Relaxed structures: R-3m RbSmS2(0001) on P-3m1 Tm2O2S(0001)

6 cells of RbSmS2(0001) on 8 of Tm2O2S(0001), with [1-100] along [11-20]; the film is strained by +3.4% and +3.4% in the plane and −2.0% along its normal. The learned potential PET-MAD placed the film on the substrate, for up to three pairs of terminations. DFT then relaxed up to 6 Å on each side of the interface, with the rest of the substrate held and the rest of the film rigid, and the same atoms of each slab alone.

The interface (48 O, 18 Rb, 60 S, 18 Sm and 48 Tm atoms), relaxed in r2SCAN+rVV10:
192
Lattice="7.4109 0 0 0 12.836 0 0 0 56" pbc="T T F"
O 0 2.14 6.706
O 3.705 2.14 6.706
O 1.852 5.349 6.706
O 5.558 5.349 6.706
O 0 8.558 6.706
O 3.705 8.558 6.706
O 1.852 11.767 6.706
O 5.558 11.767 6.706
Tm 1.851 1.07 7.328
Tm 5.557 1.07 7.328
Tm 3.704 4.279 7.328
Tm 7.409 4.279 7.328
Tm 1.851 7.488 7.328
Tm 5.557 7.488 7.328
Tm 3.704 10.697 7.328
Tm 7.409 10.697 7.328
S 3.704 0.001 9.227
S 7.41 0.001 9.227
S 1.852 3.21 9.227
S 5.557 3.21 9.227
S 3.704 6.419 9.227
S 7.41 6.419 9.227
S 1.852 9.628 9.227
S 5.557 9.628 9.227
Tm 3.703 2.139 11.116
Tm 7.409 2.139 11.116
Tm 1.85 5.348 11.116
Tm 5.556 5.348 11.116
Tm 3.703 8.557 11.116
Tm 7.409 8.557 11.116
Tm 1.85 11.766 11.116
Tm 5.556 11.766 11.116
O 1.853 1.07 11.736
O 5.558 1.07 11.736
O 0 4.279 11.736
O 3.705 4.279 11.736
O 1.853 7.488 11.736
O 5.558 7.488 11.736
O 0 10.697 11.736
O 3.705 10.697 11.736
O 0 2.139 13.409
O 3.705 2.139 13.409
O 1.853 5.348 13.409
O 5.558 5.348 13.409
O 0 8.557 13.409
O 3.705 8.557 13.409
O 1.853 11.766 13.409
O 5.558 11.766 13.409
Tm 1.853 1.07 13.974
Tm 5.558 1.07 13.974
Tm 0 4.279 13.974
Tm 3.705 4.279 13.974
Tm 1.853 7.488 13.974
Tm 5.558 7.488 13.974
Tm 0 10.697 13.974
Tm 3.705 10.697 13.974
S 0 0 15.809
S 3.705 0 15.809
S 1.853 3.209 15.809
S 5.558 3.209 15.809
S 0 6.418 15.809
S 3.705 6.418 15.809
S 1.853 9.627 15.809
S 5.558 9.627 15.809
Tm 0 2.139 17.645
Tm 3.705 2.139 17.645
Tm 1.853 5.348 17.645
Tm 5.558 5.348 17.645
Tm 0 8.557 17.645
Tm 3.705 8.557 17.645
Tm 1.853 11.766 17.645
Tm 5.558 11.766 17.645
O 1.853 1.07 18.21
O 5.558 1.07 18.21
O 0 4.279 18.21
O 3.705 4.279 18.21
O 1.853 7.488 18.21
O 5.558 7.488 18.21
O 0 10.697 18.21
O 3.705 10.697 18.21
O -0.001 2.139 19.881
O 3.706 2.14 19.881
O 1.853 5.349 19.881
O 5.557 5.35 19.881
O 3.705 8.558 19.881
O 7.41 8.557 19.883
O 1.853 11.765 19.883
O 5.557 11.766 19.882
Tm 1.853 1.069 20.445
Tm 5.557 1.07 20.446
Tm -0.001 4.279 20.444
Tm 3.705 4.281 20.446
Tm 1.853 7.489 20.448
Tm 5.557 7.489 20.448
Tm 3.705 10.697 20.449
Tm 7.41 10.696 20.448
S 3.708 0.008 22.295
S 1.859 3.205 22.279
S 5.55 3.215 22.285
S 3.708 6.428 22.295
S 7.407 6.41 22.281
S 1.859 9.623 22.29
S 5.549 9.63 22.295
S 7.407 12.828 22.28
Tm 7.403 2.144 24.067
Tm 1.862 5.339 24.102
Tm 5.551 5.346 24.149
Tm 7.406 8.551 24.087
Tm 1.862 11.776 24.109
Tm 3.709 2.14 24.17
Tm 3.703 8.553 24.183
Tm 5.55 11.768 24.153
O 1.827 1.081 24.723
O 5.58 1.074 24.7
O 0.011 4.277 24.733
O 3.699 4.277 24.686
O 1.825 7.474 24.731
O 5.579 7.484 24.71
O 0.011 10.696 24.723
O 3.692 10.699 24.703
Rb 0.548 1.976 27.698
Rb 0.521 6.265 27.681
Rb 0.541 10.53 27.734
S 1.776 4.121 29.619
S 1.78 8.388 29.628
S 1.781 12.68 29.626
S 5.53 1.978 29.667
S 5.529 6.258 29.666
S 5.524 10.536 29.675
Sm 3.073 1.981 31.05
Sm 3.07 6.256 31.048
Sm 6.715 4.118 31.119
Sm 6.716 8.393 31.126
Sm 3.07 10.535 31.055
Sm 6.715 12.679 31.125
S 0.592 1.98 32.536
S 4.251 4.118 32.528
S 0.591 6.255 32.538
S 4.25 8.395 32.53
S 0.591 10.536 32.536
S 4.249 12.676 32.529
Rb 5.508 1.979 34.806
Rb 1.803 4.118 34.806
Rb 5.508 6.258 34.806
Rb 1.803 8.397 34.806
Rb 5.508 10.536 34.806
Rb 1.803 12.675 34.806
S 3.038 1.979 37.087
S 6.743 4.118 37.087
S 3.038 6.257 37.087
S 6.743 8.397 37.087
S 3.038 10.536 37.087
S 6.743 12.675 37.087
Sm 0.569 1.979 38.547
Sm 4.274 4.119 38.547
Sm 0.569 6.258 38.547
Sm 4.274 8.397 38.547
Sm 0.569 10.537 38.547
Sm 4.274 12.676 38.547
S 5.508 1.978 40.007
S 1.803 4.117 40.007
S 5.508 6.257 40.007
S 1.803 8.396 40.007
S 5.508 10.535 40.007
S 1.803 12.675 40.007
Rb 3.038 1.979 42.288
Rb 6.743 4.118 42.288
Rb 3.038 6.258 42.288
Rb 6.743 8.397 42.288
Rb 3.038 10.536 42.288
Rb 6.743 12.675 42.288
S 0.544 1.978 44.548
S 0.544 6.256 44.548
S 0.544 10.535 44.548
S 4.295 4.117 44.55
S 4.295 8.396 44.55
S 4.295 12.675 44.55
Sm 1.831 4.114 45.904
Sm 1.831 8.393 45.904
Sm 1.831 12.672 45.904
Sm 5.476 1.972 45.975
Sm 5.476 6.25 45.975
Sm 5.476 10.529 45.975
S 3.018 1.977 47.289
S 6.772 4.115 47.339
S 3.018 6.255 47.289
S 6.772 8.394 47.339
S 3.018 10.534 47.289
S 6.772 12.672 47.339
Rb 0.602 1.974 49.306
Rb 0.602 6.253 49.306
Rb 0.602 10.531 49.306

The strained slab of R-3m RbSmS2(0001) alone (18 Rb, 36 S and 18 Sm atoms), relaxed in r2SCAN+rVV10:
72
Lattice="7.4109 0 0 0 12.836 0 0 0 34.56" pbc="T T F"
Rb 0.521 1.977 6.442
Rb 0.521 6.256 6.441
Rb 0.521 10.536 6.442
S 5.529 1.978 8.418
S 1.766 4.117 8.356
S 5.529 6.257 8.417
S 1.766 8.396 8.356
S 5.529 10.536 8.418
S 1.766 12.675 8.357
Sm 3.065 1.978 9.787
Sm 3.065 6.256 9.787
Sm 3.065 10.535 9.787
Sm 6.711 4.117 9.867
Sm 6.711 8.396 9.867
Sm 6.711 12.675 9.867
S 0.591 1.978 11.276
S 4.24 4.118 11.263
S 0.591 6.257 11.276
S 4.24 8.396 11.263
S 0.591 10.535 11.276
S 4.24 12.675 11.263
Rb 5.503 1.979 13.536
Rb 1.798 4.118 13.536
Rb 5.503 6.258 13.536
Rb 1.798 8.397 13.536
Rb 5.503 10.536 13.536
Rb 1.798 12.676 13.536
S 3.033 1.979 15.817
S 6.738 4.118 15.817
S 3.033 6.258 15.817
S 6.738 8.397 15.817
S 3.033 10.536 15.817
S 6.738 12.676 15.817
Sm 0.564 1.979 17.277
Sm 4.269 4.119 17.277
Sm 0.564 6.258 17.277
Sm 4.269 8.398 17.277
Sm 0.564 10.537 17.277
Sm 4.269 12.676 17.277
S 5.504 1.978 18.736
S 1.799 4.117 18.736
S 5.504 6.257 18.736
S 1.799 8.396 18.736
S 5.504 10.535 18.736
S 1.799 12.675 18.736
Rb 3.033 1.979 21.018
Rb 6.739 4.118 21.018
Rb 3.033 6.258 21.018
Rb 6.739 8.397 21.018
Rb 3.033 10.536 21.018
Rb 6.739 12.676 21.018
S 0.539 1.978 23.278
S 4.29 4.117 23.28
S 0.539 6.257 23.278
S 4.29 8.396 23.28
S 0.539 10.535 23.278
S 4.29 12.675 23.28
Sm 1.826 4.114 24.634
Sm 1.826 8.393 24.634
Sm 1.826 12.672 24.634
Sm 5.471 1.972 24.705
Sm 5.471 6.251 24.705
Sm 5.471 10.529 24.705
S 3.013 1.977 26.019
S 3.013 6.256 26.019
S 3.013 10.534 26.019
S 6.767 4.115 26.069
S 6.767 8.394 26.069
S 6.767 12.673 26.069
Rb 0.597 1.974 28.036
Rb 0.597 6.253 28.036
Rb 0.597 10.532 28.036
